Relaxed structures: Pm-3n Nb3Au(100) on I4/mmm Ba4Sb2O(001)

1 cell of Nb3Au(100) on 1 of Ba4Sb2O(001), with [001] along [010]; the film is strained by +0.9% and +0.9% in the plane and −0.4% along its normal. The learned potential PET-MAD placed the film on the substrate, for up to three pairs of terminations. DFT then relaxed up to 6 Å on each side of the interface, with the rest of the substrate held and the rest of the film rigid, and the same atoms of each slab alone.

The interface (5 Au, 12 Ba, 15 Nb, 3 O and 6 Sb atoms), relaxed in r2SCAN+rVV10:
41
Lattice="5.2513 0 0 0 5.2513 0 0 0 51.2" pbc="T T F"
Ba 0 0.003 6.636
Sb 2.627 2.626 7.203
O 0.005 0.003 9.272
Ba 2.623 0 9.621
Ba 0.003 2.629 9.623
Sb 2.626 2.626 12.258
Ba 0 0 12.857
Ba 2.626 2.626 15.757
Sb 0 0 16.357
Ba 2.626 0 18.865
Ba 0 2.626 18.865
O 2.626 2.626 18.865
Sb 0 0 21.373
Ba 2.626 2.626 21.973
Ba 0 0 24.872
Sb 2.626 2.626 25.472
O 0.001 5.25 27.682
Ba 2.627 5.25 27.841
Ba 0.001 2.625 27.974
Sb 2.628 2.623 30.49
Ba 0.003 5.248 30.916
Nb 1.32 2.622 33.236
Nb 3.941 2.622 33.238
Au 2.631 5.247 33.207
Nb 0.006 5.247 34.392
Nb 2.632 1.333 35.71
Nb 2.631 3.91 35.712
Au 0.005 2.621 35.755
Nb 0.004 5.247 36.992
Nb 1.324 2.619 38.288
Nb 3.942 2.622 38.291
Au 2.63 5.246 38.286
Nb 0.003 5.248 39.585
Nb 2.631 1.314 40.912
Au 0.006 2.619 40.852
Nb 2.63 3.931 40.907
Nb 0.008 5.243 42.181
Nb 1.285 2.619 43.384
Nb 3.98 2.617 43.389
Au 2.631 5.243 43.565
Nb 0 5.239 44.599

The slab of I4/mmm Ba4Sb2O(001) alone (12 Ba, 3 O and 6 Sb atoms), relaxed in r2SCAN+rVV10:
21
Lattice="5.2513 0 0 0 5.2513 0 0 0 38.4" pbc="T T F"
Ba 0 0.003 6.97
Sb 2.627 2.626 7.537
O 0.005 0.003 9.606
Ba 2.623 0 9.954
Ba 0.003 2.629 9.957
Sb 2.626 2.626 12.591
Ba 0 0 13.191
Ba 2.626 2.626 16.09
Sb 0 0 16.69
Ba 2.626 0 19.198
Ba 0 2.626 19.198
O 2.626 2.626 19.198
Sb 0 0 21.707
Ba 2.626 2.626 22.307
Ba 0 0 25.206
Sb 2.626 2.626 25.806
Ba 0 2.624 28.452
Ba 2.627 5.25 28.452
O 0.001 5.247 28.788
Sb 2.626 2.623 30.88
Ba 0.003 5.245 31.411

The strained slab of Pm-3n Nb3Au(100) alone (5 Au and 15 Nb atoms), relaxed in r2SCAN+rVV10:
20
Lattice="5.2513 0 0 0 5.2513 0 0 0 25.6" pbc="T T F"
Au 2.635 5.247 7.083
Nb 1.329 2.623 7.207
Nb 3.941 2.623 7.207
Nb 0.01 0.007 8.268
Nb 2.635 1.349 9.614
Nb 2.634 3.911 9.617
Au 0.008 2.633 9.692
Nb 0.009 0.007 10.903
Au 2.634 0.006 12.194
Nb 1.328 2.63 12.196
Nb 3.946 2.633 12.198
Nb 0.007 0.008 13.492
Nb 2.635 1.326 14.819
Au 0.011 2.63 14.759
Nb 2.635 3.942 14.814
Nb 0.012 0.003 16.088
Nb 1.289 2.631 17.291
Nb 3.984 2.629 17.296
Au 2.635 0.003 17.472
Nb 0.004 5.251 18.506

The interface (5 Au, 12 Ba, 15 Nb, 3 O and 6 Sb atoms), relaxed in r2SCAN+rVV10:
41
Lattice="5.2513 0 0 0 5.2513 0 0 0 51.2" pbc="T T F"
Ba 0 0.003 6.553
Sb 2.627 2.626 7.12
O 0.005 0.003 9.188
Ba 2.623 0 9.537
Ba 0.003 2.629 9.54
Sb 2.626 2.626 12.174
Ba 0 0 12.774
Ba 2.626 2.626 15.673
Sb 0 0 16.273
Ba 2.626 0 18.781
Ba 0 2.626 18.781
O 2.626 2.626 18.781
Sb 0 0 21.289
Ba 2.626 2.626 21.889
Ba 0 0 24.788
Sb 2.626 2.626 25.388
O 0 0.01 27.57
Ba 2.626 0.011 27.829
Ba 0 2.637 27.817
Sb 2.625 2.653 30.352
Ba 0 0.044 31.188
Nb 2.625 2.719 33.191
Au 2.623 0.098 34.179
Nb 5.25 1.457 34.539
Nb 5.249 4.014 34.544
Nb 2.623 2.726 35.728
Nb 3.956 0.112 36.95
Nb 1.289 0.113 36.953
Au 5.246 2.739 37.075
Nb 2.62 2.73 38.318
Au 2.627 0.107 39.589
Nb 5.249 1.417 39.586
Nb 0.002 4.049 39.586
Nb 2.635 2.732 40.928
Au 0.012 2.725 42.102
Nb 1.313 0.102 42.173
Nb 3.953 0.1 42.173
Nb 2.64 2.729 43.576
Nb 0.004 1.475 44.585
Nb 0.01 3.987 44.588
Au 2.636 0.097 44.697

The strained slab of Pm-3n Nb3Au(100) alone (5 Au and 15 Nb atoms), relaxed in r2SCAN+rVV10:
20
Lattice="5.2513 0 0 0 5.2513 0 0 0 25.6" pbc="T T F"
Nb 2.622 2.769 7.093
Au 2.621 0.144 8.034
Nb 5.247 1.509 8.302
Nb 5.247 4.031 8.302
Nb 2.62 2.77 9.513
Nb 1.278 0.145 10.741
Nb 3.962 0.144 10.741
Au 5.245 2.77 10.861
Nb 2.619 2.77 12.144
Au 2.619 0.144 13.377
Nb 5.241 1.454 13.374
Nb 5.245 4.086 13.374
Nb 2.627 2.769 14.716
Au 0.005 2.763 15.89
Nb 1.305 0.139 15.961
Nb 3.946 0.137 15.961
Nb 2.633 2.766 17.364
Nb 5.248 1.512 18.373
Nb 0.003 4.024 18.377
Au 2.628 0.134 18.485
